Relaxed structures from a DFT study of Zn on Ga's site at the coherent twin boundary on (111) in GaP (F-43m); a rotation twin

They can include metastable forms, forms that only their symmetry keeps from distorting, and reference structures, such as a clean host or a free molecule. Many lattices were held, and may come from another functional. Learned potentials proposed many of the starting structures, and made any amorphous part.

A periodic cell with the fault and a point defect at one site (143 Ga, 144 P and 1 Zn atoms, charge -1), relaxed in r2SCAN:
288
Lattice="11.5961 -6.695 0 0 13.3901 0 0 0 37.8991" pbc="T T T"
P 5.801 -3.346 2.357
P 9.667 -3.346 2.357
P 0.003 0.001 2.358
P 3.868 0.001 2.358
P 7.734 0.001 2.358
P 1.936 3.349 2.358
P 5.801 3.349 2.358
P 9.666 3.349 2.357
P 0.003 6.696 2.357
P 3.868 6.696 2.358
P 7.733 6.696 2.357
P 1.936 10.044 2.357
Ga 7.734 -4.462 3.149
Ga 0.003 8.928 3.149
Ga 1.936 -1.115 3.152
Ga 5.801 -1.115 3.152
Ga 9.667 -1.115 3.151
Ga 0.004 2.232 3.152
Ga 3.869 2.232 3.152
Ga 7.734 2.232 3.152
Ga 1.936 5.58 3.152
Ga 5.801 5.58 3.152
Ga 9.666 5.58 3.151
Ga 3.868 8.928 3.151
P 7.734 -4.465 5.511
P 1.936 -1.117 5.514
P 5.801 -1.117 5.514
P 9.667 -1.118 5.513
P 0.004 2.23 5.514
P 3.869 2.23 5.515
P 7.733 2.23 5.514
P 1.936 5.577 5.514
P 5.801 5.577 5.514
P 9.666 5.577 5.513
P 0.003 8.925 5.511
P 3.869 8.926 5.513
Ga 9.666 -5.581 6.306
Ga 3.869 -2.233 6.31
Ga 7.734 -2.234 6.306
Ga 1.937 1.114 6.311
Ga 5.801 1.114 6.311
Ga 9.667 1.114 6.306
Ga 0.004 4.461 6.31
Ga 3.869 4.461 6.311
Ga 7.734 4.461 6.31
Ga 1.935 7.809 6.306
Ga 5.802 7.809 6.306
Ga 0.003 11.156 6.306
P 3.869 -2.234 8.67
P 7.735 -2.237 8.665
P 1.936 1.112 8.671
P 5.801 1.112 8.67
P 9.668 1.112 8.665
P 0.005 4.459 8.669
P 3.868 4.459 8.67
P 7.732 4.459 8.669
P 1.935 7.809 8.665
P 5.802 7.808 8.665
P 9.665 7.808 8.665
P 0.002 11.153 8.666
Ga 5.802 -3.351 9.468
Ga 9.668 -3.352 9.468
Ga 3.869 -0.003 9.478
Ga 7.736 -0.006 9.465
Ga 1.937 3.342 9.478
Ga 5.8 3.342 9.478
Ga 9.665 3.343 9.468
Ga 0.004 6.691 9.468
Ga 3.868 6.694 9.464
Ga 7.733 6.69 9.468
Ga 1.936 10.04 9.468
Ga 0 13.385 9.465
P 9.668 -3.355 11.84
P 5.8 -3.348 11.84
P 3.867 0.003 11.846
P 7.736 -0.007 11.832
P 1.941 3.339 11.846
P 5.793 3.339 11.846
P 9.661 3.34 11.84
P 0.005 6.688 11.84
P 3.867 6.694 11.832
P 7.728 6.688 11.84
P 11.594 6.688 11.832
P 1.934 10.042 11.84
Ga 3.867 -2.227 12.636
Ga 7.737 -2.236 12.632
Ga 9.666 1.106 12.632
Ga 0.009 4.454 12.636
Ga 7.723 4.453 12.636
Ga 11.592 4.459 12.632
Ga 1.938 7.809 12.632
Ga 5.796 7.809 12.631
Ga 9.664 7.801 12.632
Ga 1.923 1.105 12.66
Ga 5.809 1.105 12.66
Ga 3.866 4.47 12.66
P 3.866 -2.226 14.997
P 7.735 -2.24 14.993
P 1.945 1.119 14.999
P 5.784 1.119 14.998
P 9.669 1.11 14.993
P 3.865 4.442 14.998
P 0.008 4.454 14.997
P 7.722 4.453 14.997
P 11.592 4.455 14.993
P 1.933 7.813 14.993
P 5.799 7.812 14.993
P 9.658 7.804 14.994
Ga 1.923 -1.093 15.762
Ga 5.808 -1.094 15.762
Ga 9.671 -1.124 15.771
Ga 0.017 2.206 15.762
Zn 3.865 2.225 15.779
Ga 7.712 2.205 15.762
Ga 1.96 5.57 15.761
Ga 5.769 5.57 15.762
Ga 9.655 5.57 15.771
Ga 0 8.922 15.772
Ga 3.866 8.932 15.77
Ga 7.73 8.922 15.772
P 1.937 -1.113 18.139
P 5.791 -1.115 18.14
P 9.662 -1.118 18.143
P 0.004 2.232 18.14
P 3.865 2.229 18.131
P 7.723 2.232 18.14
P 1.933 5.57 18.139
P 5.795 5.569 18.14
P 9.663 5.576 18.143
P 0 8.924 18.144
P 3.864 8.924 18.142
P 7.73 8.923 18.144
Ga 9.668 -3.353 18.921
Ga 5.796 -3.343 18.921
Ga 0.004 0 18.92
Ga 3.864 0.028 18.928
Ga 7.724 0 18.92
Ga 1.957 3.33 18.927
Ga 5.77 3.329 18.928
Ga 9.656 3.342 18.922
Ga 0.005 6.688 18.921
Ga 3.864 6.687 18.92
Ga 7.723 6.687 18.921
Ga 1.932 10.048 18.921
P 9.66 -3.348 21.297
P -0.001 0 21.296
P 3.863 -0.007 21.304
P 7.727 0 21.296
P 11.593 -0.001 21.297
P 1.925 3.349 21.304
P 5.8 3.349 21.305
P 9.662 3.347 21.297
P 3.863 6.692 21.296
P 7.73 6.693 21.297
P 1.932 10.04 21.297
P 5.795 10.04 21.297
Ga 9.662 -5.58 22.08
Ga 7.727 -2.232 22.079
Ga 11.593 -2.232 22.085
Ga 1.933 1.117 22.082
Ga 5.792 1.116 22.082
Ga 9.659 1.115 22.08
Ga 3.863 4.459 22.082
Ga 7.729 4.462 22.085
Ga 1.931 7.808 22.08
Ga 5.795 7.808 22.08
Ga -0.001 11.159 22.08
Ga 3.863 11.157 22.085
P 9.661 -5.578 24.454
P 7.727 -2.231 24.454
P 11.591 -2.23 24.458
P 1.929 1.116 24.457
P 5.795 1.116 24.456
P 9.66 1.117 24.454
P 3.862 4.465 24.457
P 7.73 4.465 24.459
P 11.594 4.464 24.454
P 1.929 7.811 24.454
P 5.796 7.811 24.454
P 3.862 11.156 24.459
Ga 7.728 -4.463 25.24
Ga 11.593 -4.462 25.241
Ga 1.93 -1.115 25.241
Ga 5.794 -1.115 25.241
Ga 9.658 -1.114 25.241
Ga 3.862 2.232 25.24
Ga 7.727 2.233 25.241
Ga 11.593 2.232 25.24
Ga 1.929 5.58 25.241
Ga 5.795 5.58 25.241
Ga 9.662 5.581 25.242
Ga 3.862 8.925 25.242
P 7.728 -4.461 27.611
P 11.593 -4.461 27.612
P 1.93 -1.114 27.612
P 5.795 -1.114 27.612
P 9.66 -1.113 27.612
P 3.862 2.234 27.612
P 7.728 2.234 27.612
P 11.593 2.234 27.611
P 1.929 5.582 27.612
P 5.796 5.582 27.612
P 9.662 5.582 27.613
P 3.862 8.928 27.613
Ga 11.594 -6.692 28.405
Ga 5.795 -3.346 28.404
Ga 9.66 -3.345 28.404
Ga 3.862 0.002 28.404
Ga 7.727 0.003 28.405
Ga 11.593 0.003 28.404
Ga 1.93 3.35 28.404
Ga 5.795 3.35 28.404
Ga 9.661 3.35 28.404
Ga 3.862 6.697 28.405
Ga 7.728 6.698 28.404
Ga 1.93 10.044 28.404
P 11.594 -6.691 30.787
P 5.796 -3.343 30.787
P 9.661 -3.343 30.787
P 3.863 0.004 30.787
P 7.728 0.005 30.787
P 11.594 0.005 30.787
P 1.93 3.352 30.787
P 5.796 3.352 30.786
P 9.661 3.352 30.787
P 3.863 6.699 30.787
P 7.729 6.699 30.787
P 1.93 10.047 30.787
Ga 7.729 -4.459 31.578
Ga 11.594 -4.458 31.577
Ga 1.931 -1.111 31.578
Ga 5.796 -1.111 31.577
Ga 9.661 -1.111 31.577
Ga 3.863 2.236 31.577
Ga 7.729 2.237 31.577
Ga 11.594 2.236 31.578
Ga 1.93 5.584 31.578
Ga 5.796 5.584 31.577
Ga 9.662 5.584 31.578
Ga 3.863 8.931 31.578
P 7.73 -4.459 33.944
P 1.932 -1.111 33.944
P 5.797 -1.111 33.944
P 9.663 -1.111 33.944
P -0.001 2.236 33.944
P 3.865 2.236 33.944
P 7.73 2.236 33.944
P 1.932 5.584 33.944
P 5.797 5.584 33.944
P 9.663 5.584 33.944
P -0.001 8.931 33.944
P 3.865 8.931 33.944
Ga 9.663 -5.574 34.735
Ga 3.865 -2.227 34.734
Ga 7.731 -2.227 34.734
Ga 1.933 1.121 34.734
Ga 5.798 1.121 34.734
Ga 9.663 1.121 34.734
Ga 0 4.468 34.734
Ga 3.865 4.468 34.735
Ga 7.73 4.468 34.734
Ga 1.933 7.816 34.735
Ga 5.798 7.816 34.734
Ga 0 11.163 34.734
P 9.665 -5.576 37.101
P 3.867 -2.228 37.1
P 7.732 -2.228 37.101
P 1.934 1.12 37.101
P 5.8 1.119 37.101
P 9.665 1.119 37.101
P 0.002 4.467 37.1
P 3.867 4.467 37.101
P 7.732 4.467 37.1
P 1.934 7.815 37.101
P 5.799 7.815 37.101
P 0.001 11.162 37.101
Ga 5.8 -3.344 37.892
Ga 9.666 -3.344 37.892
Ga 0.002 0.004 37.893
Ga 3.867 0.004 37.893
Ga 7.733 0.004 37.893
Ga 1.935 3.351 37.893
Ga 5.8 3.351 37.893
Ga 9.665 3.351 37.892
Ga 0.002 6.698 37.892
Ga 3.867 6.699 37.893
Ga 7.732 6.698 37.892
Ga 1.935 10.046 37.892

A periodic cell with the fault and a point defect at one site (143 Ga, 144 P and 1 Zn atoms, charge -1), relaxed in r2SCAN:
288
Lattice="11.5961 -6.695 0 0 13.3901 0 0 0 37.8991" pbc="T T T"
Ga 0.008 0.004 -0.003
Ga 3.865 -0.012 0.023
Ga 7.722 0.004 -0.003
Ga 1.923 3.352 0.023
Ga 5.808 3.352 0.023
Ga 3.865 6.685 -0.003
P 9.655 -3.345 2.355
P 0.007 0.006 2.359
P 3.863 0.017 2.361
P 7.719 0.006 2.359
P 11.589 0.004 2.355
P 1.943 3.34 2.361
P 5.782 3.34 2.361
P 9.666 3.35 2.355
P 3.863 6.684 2.359
P 7.733 6.699 2.355
P 1.929 10.037 2.355
P 5.796 10.037 2.355
Ga 7.728 -4.463 3.134
Ga 1.959 -1.111 3.124
Ga 5.767 -1.111 3.124
Ga 9.652 -1.11 3.132
Zn 3.862 2.232 3.142
Ga 11.593 2.232 3.134
Ga 0.015 2.255 3.124
Ga 7.71 2.255 3.124
Ga 1.92 5.553 3.124
Ga 5.806 5.553 3.124
Ga 9.67 5.585 3.132
Ga 3.863 8.917 3.132
P 1.93 -1.107 5.502
P 5.792 -1.107 5.502
P 9.659 -1.115 5.505
P 0.003 2.231 5.502
P 3.861 2.233 5.494
P 7.72 2.231 5.502
P 11.592 2.233 5.506
P 1.934 5.575 5.502
P 5.788 5.576 5.502
P 9.659 5.58 5.505
P 3.861 8.928 5.505
P 7.726 8.928 5.506
Ga 9.666 -5.575 6.283
Ga 3.861 -2.225 6.283
Ga 7.72 -2.226 6.283
Ga 1.955 1.133 6.289
Ga 5.767 1.133 6.289
Ga 9.652 1.121 6.283
Ga 3.861 4.434 6.289
Ga 0 4.462 6.283
Ga 7.722 4.462 6.282
Ga 1.929 7.804 6.283
Ga 5.793 7.804 6.283
Ga 0.002 11.164 6.283
P 3.86 -2.228 8.658
P 7.726 -2.229 8.658
P 11.592 -2.231 8.658
P 1.923 1.115 8.665
P 5.798 1.115 8.665
P 9.658 1.117 8.658
P 3.86 4.47 8.665
P 7.724 4.464 8.658
P 11.59 4.466 8.658
P 1.928 7.813 8.658
P 5.792 7.813 8.658
P 9.658 7.812 8.658
Ga 5.793 -3.345 9.446
Ga 9.659 -3.346 9.446
Ga 3.861 0.005 9.449
Ga 11.592 0.001 9.446
Ga 1.931 3.348 9.449
Ga 5.791 3.348 9.449
Ga 9.658 3.349 9.446
Ga 7.725 6.696 9.446
Ga 1.928 10.046 9.446
Ga 11.591 -6.693 9.452
Ga 7.726 0.002 9.452
Ga 3.86 6.697 9.452
P 5.793 -3.345 11.833
P 9.659 -3.346 11.833
P 3.861 0.001 11.835
P 7.728 0.001 11.837
P 11.592 0.002 11.833
P 1.927 3.349 11.835
P 5.794 3.349 11.835
P 9.658 3.349 11.833
P 3.86 6.699 11.837
P 7.725 6.697 11.833
P 11.589 6.696 11.837
P 1.927 10.045 11.833
Ga 3.86 -2.23 12.62
Ga 7.727 -2.231 12.621
Ga 11.591 -2.23 12.62
Ga 1.927 1.117 12.621
Ga 5.794 1.117 12.621
Ga 9.66 1.117 12.621
Ga 3.861 4.465 12.621
Ga 7.726 4.465 12.62
Ga 11.591 4.464 12.621
Ga 1.927 7.813 12.621
Ga 5.794 7.813 12.621
Ga 9.657 7.812 12.621
P 9.66 -5.578 14.992
P 3.862 -2.231 14.991
P 7.728 -2.231 14.992
P 11.593 -2.23 14.991
P 1.929 1.117 14.992
P 5.795 1.117 14.991
P 9.661 1.117 14.992
P 3.862 4.465 14.992
P 7.728 4.465 14.991
P 11.593 4.464 14.992
P 1.929 7.812 14.992
P 5.796 7.812 14.992
Ga 7.728 -4.462 15.779
Ga 11.593 -4.462 15.777
Ga 1.93 -1.115 15.777
Ga 5.795 -1.115 15.777
Ga 9.66 -1.115 15.777
Ga 3.862 2.233 15.777
Ga 7.728 2.233 15.777
Ga 11.593 2.233 15.779
Ga 1.93 5.58 15.777
Ga 5.795 5.58 15.777
Ga 9.661 5.58 15.778
Ga 3.862 8.928 15.778
P 7.73 -4.463 18.149
P 1.932 -1.115 18.148
P 5.798 -1.115 18.148
P 9.663 -1.115 18.148
P 0 2.232 18.148
P 3.865 2.232 18.148
P 7.731 2.232 18.148
P 1.932 5.58 18.148
P 5.798 5.58 18.148
P 9.663 5.58 18.148
P 0 8.927 18.149
P 3.865 8.927 18.148
Ga 5.798 -3.347 18.936
Ga 9.663 -3.347 18.936
Ga 0 0.001 18.936
Ga 3.865 0 18.936
Ga 7.73 0 18.936
Ga 1.932 3.348 18.936
Ga 5.798 3.348 18.936
Ga 9.663 3.348 18.936
Ga 0 6.695 18.936
Ga 3.865 6.695 18.936
Ga 7.731 6.695 18.936
Ga 1.933 10.043 18.936
P 5.8 -3.348 21.305
P 9.665 -3.348 21.305
P 0.002 0 21.305
P 3.867 0 21.304
P 7.733 0 21.304
P 1.935 3.347 21.304
P 5.8 3.347 21.304
P 9.665 3.347 21.305
P 0.002 6.695 21.305
P 3.867 6.695 21.305
P 7.733 6.695 21.305
P 1.935 10.042 21.305
Ga 9.666 -5.579 22.095
Ga 3.867 -2.232 22.095
Ga 7.733 -2.232 22.095
Ga 1.935 1.116 22.095
Ga 5.8 1.116 22.095
Ga 9.665 1.116 22.095
Ga 0.002 4.463 22.095
Ga 3.867 4.463 22.095
Ga 7.733 4.463 22.095
Ga 1.935 7.811 22.095
Ga 5.8 7.811 22.095
Ga 0.002 11.158 22.095
P 9.667 -5.58 24.461
P 3.869 -2.233 24.461
P 7.734 -2.233 24.461
P 1.936 1.115 24.461
P 5.802 1.115 24.461
P 9.667 1.115 24.461
P 0.004 4.462 24.461
P 3.869 4.462 24.461
P 7.735 4.462 24.461
P 1.936 7.81 24.461
P 5.802 7.81 24.461
P 0.004 11.157 24.461
Ga 7.734 -4.465 25.253
Ga 1.937 -1.117 25.253
Ga 5.802 -1.117 25.253
Ga 9.667 -1.117 25.253
Ga 0.004 2.231 25.253
Ga 3.869 2.23 25.253
Ga 7.734 2.231 25.253
Ga 1.936 5.578 25.253
Ga 5.802 5.578 25.253
Ga 9.667 5.578 25.253
Ga 0.004 8.925 25.253
Ga 3.869 8.926 25.253
P 7.736 -4.466 27.616
P 1.938 -1.118 27.616
P 5.803 -1.118 27.616
P 9.668 -1.118 27.616
P 0.005 2.23 27.616
P 3.87 2.23 27.616
P 7.736 2.23 27.616
P 1.937 5.577 27.616
P 5.803 5.577 27.616
P 9.668 5.577 27.617
P 0.005 8.925 27.616
P 3.87 8.925 27.616
Ga 5.803 -3.35 28.416
Ga 9.668 -3.35 28.416
Ga 0.005 -0.002 28.414
Ga 3.87 -0.002 28.416
Ga 7.735 -0.002 28.414
Ga 1.938 3.345 28.416
Ga 5.803 3.345 28.416
Ga 9.668 3.345 28.416
Ga 0.005 6.693 28.416
Ga 3.87 6.692 28.414
Ga 7.735 6.693 28.416
Ga 1.937 10.04 28.416
P 5.804 -3.35 30.79
P 9.669 -3.35 30.79
P 0.007 -0.002 30.788
P 3.871 -0.002 30.79
P 7.735 -0.002 30.788
P 1.939 3.344 30.79
P 5.803 3.344 30.79
P 9.669 3.345 30.79
P 0.006 6.692 30.79
P 3.871 6.691 30.788
P 7.736 6.692 30.79
P 1.938 10.04 30.79
Ga 7.736 -4.466 31.587
Ga 1.938 -1.118 31.588
Ga 5.803 -1.118 31.588
Ga 9.667 -1.117 31.585
Ga 0.006 2.229 31.588
Ga 3.871 2.229 31.591
Ga 7.736 2.229 31.588
Ga 1.939 5.576 31.588
Ga 5.803 5.576 31.588
Ga 9.671 5.578 31.585
Ga 0.006 8.924 31.587
Ga 3.871 8.922 31.585
P 7.734 -4.465 33.947
P 1.937 -1.116 33.947
P 5.8 -1.116 33.947
P 9.663 -1.116 33.943
P 0.005 2.23 33.947
P 3.869 2.23 33.95
P 7.732 2.23 33.947
P 1.937 5.575 33.947
P 5.8 5.575 33.947
P 9.67 5.579 33.943
P 0.003 8.925 33.947
P 3.869 8.921 33.943
Ga 9.669 -5.58 34.741
Ga 7.731 -2.232 34.741
Ga 9.664 1.115 34.741
Ga -0.001 4.464 34.738
Ga 7.737 4.464 34.738
Ga 1.936 7.806 34.741
Ga 5.801 7.806 34.741
Ga 0.005 11.157 34.741
Ga 3.868 11.152 34.738
Ga 1.937 1.115 34.752
Ga 5.8 1.115 34.752
Ga 3.868 4.46 34.752
P 9.667 -5.578 37.101
P 7.727 -2.231 37.101
P 11.593 -2.231 37.094
P 1.94 1.119 37.108
P 5.791 1.119 37.109
P 9.66 1.117 37.101
P 3.865 4.455 37.109
P 7.734 4.464 37.094
P 1.933 7.806 37.101
P 5.798 7.806 37.101
P 0.004 11.16 37.101
P 3.865 11.154 37.094
Ga 9.662 -3.344 37.891
Ga 11.591 -0.002 37.891
Ga 9.664 3.352 37.891
Ga 7.735 6.693 37.891
Ga 1.936 10.039 37.891
Ga 5.794 10.039 37.891

A periodic cell with the fault and a point defect at one site (143 Ga, 144 P and 1 Zn atoms, charge -1), relaxed in r2SCAN:
288
Lattice="11.5961 -6.695 0 0 13.3901 0 0 0 37.8991" pbc="T T T"
P 9.674 -3.354 2.347
P 5.802 -3.347 2.349
P 0.005 -0.001 2.338
P 3.863 -0.003 2.346
P 1.933 3.341 2.346
P 9.672 3.353 2.346
P 0.006 6.692 2.35
P 7.744 6.692 2.346
P 1.936 10.049 2.346
P 7.737 -0.002 2.35
P 5.805 3.346 2.35
P 3.872 6.694 2.35
Ga 7.739 -4.467 3.127
Ga 1.911 -1.101 3.134
Ga 5.796 -1.112 3.128
Ga 9.669 -1.125 3.128
Ga 0.005 2.2 3.134
Ga 3.866 2.229 3.127
Ga 7.743 2.235 3.128
Ga 1.938 5.57 3.128
Ga 5.811 5.582 3.128
Ga 9.695 5.593 3.134
Ga 0.005 8.93 3.127
Ga 3.863 8.93 3.128
P 7.732 -4.464 5.504
P 1.937 -1.119 5.511
P 5.798 -1.116 5.504
P 9.665 -1.117 5.504
P 0 2.237 5.511
P 3.865 2.231 5.504
P 7.731 2.232 5.504
P 1.933 5.578 5.504
P 5.799 5.579 5.504
P 9.659 5.577 5.511
P 0.001 8.928 5.504
P 3.866 8.927 5.504
Ga 9.666 -5.581 6.289
Ga 3.865 -2.232 6.292
Ga 7.73 -2.232 6.287
Ga 1.93 1.115 6.289
Ga 5.797 1.116 6.286
Ga 9.664 1.116 6.286
Ga 0 4.464 6.292
Ga 3.865 4.463 6.286
Ga 7.731 4.463 6.292
Ga 1.932 7.811 6.286
Ga 5.798 7.811 6.286
Ga -0.001 11.161 6.289
P 7.726 -2.231 8.66
P 11.591 -2.229 8.664
P 1.928 1.117 8.662
P 5.793 1.117 8.66
P 9.659 1.117 8.66
P 3.86 4.464 8.66
P 7.724 4.463 8.664
P 11.591 4.464 8.662
P 1.928 7.812 8.66
P 5.794 7.812 8.66
P 9.658 7.812 8.662
P 3.862 11.158 8.664
Ga 9.658 -3.346 9.452
Ga 3.86 0.001 9.452
Ga 7.725 0.001 9.45
Ga 11.59 0.002 9.453
Ga 1.927 3.349 9.452
Ga 5.791 3.348 9.453
Ga 9.658 3.349 9.452
Ga 3.86 6.696 9.45
Ga 7.725 6.696 9.452
Ga 11.59 6.696 9.451
Ga 1.927 10.043 9.451
Ga 5.793 10.043 9.453
P 9.652 -3.345 11.836
P 3.854 0.002 11.836
P 7.719 0.002 11.835
P 11.584 0.003 11.837
P 5.785 3.349 11.837
P 9.652 3.35 11.836
P 1.921 3.35 11.836
P 3.854 6.697 11.835
P 7.719 6.697 11.836
P 11.584 6.697 11.836
P 1.921 10.045 11.836
P 5.787 10.044 11.837
Ga 7.719 -2.229 12.625
Ga 11.584 -2.229 12.624
Ga 1.92 1.118 12.624
Ga 5.786 1.118 12.625
Ga 9.651 1.118 12.625
Ga 3.853 4.466 12.625
Ga 7.718 4.466 12.624
Ga 11.584 4.466 12.624
Ga 1.921 7.814 12.625
Ga 5.786 7.813 12.625
Ga 9.651 7.813 12.624
Ga 3.853 11.161 12.624
P 7.717 -2.229 14.993
P 11.582 -2.228 14.993
P 1.919 1.119 14.993
P 5.784 1.119 14.993
P 9.649 1.119 14.993
P 3.851 4.467 14.993
P 7.716 4.466 14.993
P 11.582 4.466 14.993
P 1.919 7.814 14.993
P 5.784 7.814 14.993
P 9.65 7.814 14.993
P 3.852 11.161 14.992
Ga 11.582 -4.46 15.78
Ga 5.784 -1.113 15.781
Ga 9.649 -1.113 15.781
Ga 3.851 2.235 15.78
Ga 7.716 2.235 15.781
Ga 11.582 2.235 15.781
Ga 1.918 5.582 15.781
Ga 5.784 5.582 15.781
Ga 9.649 5.582 15.78
Ga 3.851 8.93 15.781
Ga 7.717 8.929 15.78
Ga 1.919 12.277 15.78
P 11.583 -4.46 18.149
P 5.785 -1.113 18.149
P 9.65 -1.113 18.149
P 3.852 2.235 18.149
P 7.718 2.235 18.149
P 11.583 2.235 18.149
P 1.92 5.583 18.149
P 5.785 5.583 18.149
P 9.651 5.582 18.149
P 3.852 8.93 18.149
P 7.718 8.93 18.149
P 1.92 12.277 18.149
Ga 9.651 -3.345 18.939
Ga 3.853 0.003 18.939
Ga 7.718 0.003 18.939
Ga 11.583 0.003 18.939
Ga 1.92 3.35 18.939
Ga 5.785 3.351 18.939
Ga 9.651 3.351 18.939
Ga 3.853 6.698 18.939
Ga 7.718 6.698 18.939
Ga 11.584 6.698 18.939
Ga 1.92 10.046 18.939
Ga 5.785 10.046 18.939
P 9.655 -3.345 21.305
P 3.857 0.003 21.305
P 7.722 0.003 21.305
P 11.587 0.003 21.305
P 1.924 3.35 21.305
P 5.79 3.351 21.305
P 9.655 3.35 21.305
P 3.857 6.698 21.305
P 7.722 6.698 21.305
P 11.588 6.698 21.305
P 1.924 10.045 21.305
P 5.789 10.046 21.305
Ga 7.723 -2.229 22.097
Ga 11.588 -2.229 22.097
Ga 1.925 1.118 22.097
Ga 5.79 1.119 22.097
Ga 9.656 1.118 22.097
Ga 3.858 4.466 22.097
Ga 7.723 4.466 22.097
Ga 11.588 4.466 22.097
Ga 1.925 7.813 22.097
Ga 5.79 7.814 22.097
Ga 9.656 7.813 22.097
Ga 3.857 11.161 22.097
P 9.662 -5.578 24.462
P 3.864 -2.23 24.462
P 7.729 -2.231 24.461
P 11.595 -2.231 24.462
P 1.931 1.117 24.462
P 5.797 1.117 24.461
P 9.662 1.117 24.461
P 3.864 4.464 24.461
P 7.729 4.465 24.462
P 11.595 4.464 24.462
P 1.931 7.812 24.461
P 5.797 7.812 24.461
Ga 7.73 -4.463 25.256
Ga 1.932 -1.115 25.255
Ga 5.797 -1.115 25.254
Ga 9.662 -1.115 25.254
Ga -0.001 2.232 25.255
Ga 3.865 2.232 25.256
Ga 7.73 2.232 25.254
Ga 1.932 5.58 25.254
Ga 5.797 5.58 25.254
Ga 9.663 5.58 25.255
Ga -0.001 8.927 25.256
Ga 3.864 8.927 25.254
P 7.737 -4.464 27.617
P 1.939 -1.116 27.617
P 5.804 -1.116 27.616
P 9.67 -1.118 27.616
P 0.007 2.23 27.617
P 3.872 2.231 27.617
P 7.738 2.231 27.616
P 1.94 5.577 27.616
P 5.805 5.579 27.616
P 9.671 5.579 27.616
P 0.007 8.926 27.617
P 3.871 8.926 27.616
Ga 5.804 -3.348 28.415
Ga 9.672 -3.349 28.418
Ga 0.008 -0.001 28.42
Ga 3.872 -0.001 28.418
Ga 7.738 -0.001 28.417
Ga 1.94 3.346 28.418
Ga 5.807 3.347 28.415
Ga 9.671 3.347 28.418
Ga 0.008 6.692 28.415
Ga 3.873 6.694 28.417
Ga 7.739 6.694 28.418
Ga 1.94 10.042 28.418
P 9.679 -3.351 30.79
P 5.81 -3.348 30.787
P 0.015 -0.002 30.793
P 3.879 -0.002 30.79
P 7.746 -0.002 30.79
P 1.947 3.343 30.791
P 5.817 3.346 30.786
P 9.681 3.347 30.79
P 0.016 6.689 30.787
P 3.882 6.692 30.79
P 7.748 6.694 30.79
P 1.947 10.042 30.79
Ga 7.743 -4.463 31.584
Ga 1.947 -1.118 31.598
Ga 5.812 -1.117 31.587
Ga 9.68 -1.12 31.587
Ga 0.015 2.228 31.598
Ga 3.885 2.231 31.585
Ga 7.749 2.23 31.587
Ga 1.95 5.574 31.587
Ga 5.817 5.578 31.587
Ga 9.68 5.578 31.597
Ga 0.016 8.92 31.584
Ga 3.879 8.925 31.587
P 7.745 -4.464 33.939
P 5.811 -1.117 33.947
P 9.68 -1.123 33.946
P 3.884 2.23 33.939
P 7.751 2.23 33.946
P 1.95 5.572 33.946
P 5.818 5.578 33.946
P 0.017 8.92 33.938
P 3.879 8.925 33.946
P 1.942 -1.115 33.953
P 0.015 2.221 33.953
P 9.686 5.58 33.953
Ga 3.874 -2.23 34.741
Ga 7.743 -2.236 34.737
Ga 5.816 1.118 34.737
Ga 9.684 1.11 34.737
Ga 0.017 4.451 34.741
Ga 3.887 4.458 34.737
Ga 7.755 4.464 34.742
Ga 1.946 7.804 34.736
Ga 5.814 7.812 34.736
Ga 9.67 -5.577 34.767
Ga 1.958 1.119 34.766
Ga 0.016 11.144 34.766
P 9.69 -5.591 37.106
P 3.866 -2.228 37.103
P 7.737 -2.23 37.1
P 1.931 1.106 37.104
P 5.815 1.116 37.1
P 9.675 1.106 37.1
P 0.011 4.449 37.103
P 3.882 4.464 37.1
P 7.753 4.466 37.104
P 1.945 7.801 37.099
P 5.804 7.811 37.1
P 0.012 11.171 37.104
Ga 9.664 -3.377 37.868
Ga 5.8 -3.344 37.876
Zn 0.014 -0.004 37.886
Ga 3.858 0.021 37.867
Ga 7.742 -0.002 37.878
Ga 1.955 3.319 37.867
Ga 9.704 3.349 37.868
Ga 5.819 3.35 37.877
Ga 0.011 6.682 37.876
Ga 3.877 6.693 37.878
Ga 7.76 6.715 37.868
Ga 1.915 10.044 37.867
